Relaxed structures: Li2OsCl6

Sheets with different numbers of (0001) layers were taken from layered Li2OsCl6, stacked as in the bulk. Each sheet stands free in vacuum, and its atoms and in-plane lattice relaxed.

A sheet of Li2OsCl6 (R-3), 1 layer, spin-polarized, relaxed in r2SCAN+rVV10:
9
Lattice="6.1639 0 0 -3.082 5.3381 0 0 0 15.7226" pbc="T T F"
Cl 4.248 0 6.516
Cl 0.958 1.66 6.516
Cl -2.124 3.678 6.516
Os 0 0 7.861
Li 3.082 1.779 7.861
Li 0 3.559 7.861
Cl 1.916 0 9.207
Cl -0.958 1.66 9.207
Cl 2.124 3.678 9.207

A sheet of Li2OsCl6 (R-3), 1 layer, spin-polarized, relaxed in rVV10:
9
Lattice="6.211 0 0 -3.1055 5.3788 0 0 0 15.7226" pbc="T T F"
Cl 4.266 0 6.497
Cl 0.973 1.685 6.497
Cl -2.133 3.694 6.497
Os 0 0 7.861
Li 3.105 1.793 7.861
Li 0 3.586 7.861
Cl 1.945 0 9.226
Cl -0.973 1.685 9.226
Cl 2.133 3.694 9.226

A sheet of Li2OsCl6 (R-3), 2 layers, spin-polarized, relaxed in r2SCAN+rVV10:
18
Lattice="6.1611 0 0 -3.0806 5.3357 0 0 0 21.3624" pbc="T T F"
Cl 4.245 0.008 6.481
Cl 0.965 1.655 6.481
Cl 4.032 3.673 6.481
Os 0 0 7.83
Li 3.081 1.779 7.834
Li 0 3.557 7.806
Cl -0.949 1.667 9.171
Cl 2.111 3.681 9.171
Cl -1.163 5.324 9.171
Cl 4.029 0.111 12.191
Cl 1.163 1.791 12.191
Cl 4.05 3.434 12.191
Li 0 0 13.529
Os 3.081 1.779 13.532
Li 0 3.557 13.557
Cl 2.116 0.123 14.881
Cl 4.996 1.771 14.881
Cl 2.129 3.442 14.881

A sheet of Li2OsCl6 (R-3), 2 layers, spin-polarized, relaxed in rVV10:
18
Lattice="6.208 0 0 -3.104 5.3762 0 0 0 21.3624" pbc="T T F"
Cl 4.264 0.009 6.486
Cl 0.98 1.679 6.486
Cl 4.068 3.688 6.486
Li 3.104 1.792 7.849
Li 0 3.584 7.816
Os 0 0 7.858
Cl -0.961 1.695 9.213
Cl 2.117 3.697 9.213
Cl -1.156 5.361 9.213
Cl 4.065 0.097 12.149
Cl 1.156 1.807 12.149
Cl 4.091 3.471 12.149
Li 0 0 13.513
Os 3.104 1.792 13.504
Li 0 3.584 13.547
Cl 2.124 0.113 14.877
Cl 5.048 1.783 14.877
Cl 2.14 3.48 14.877
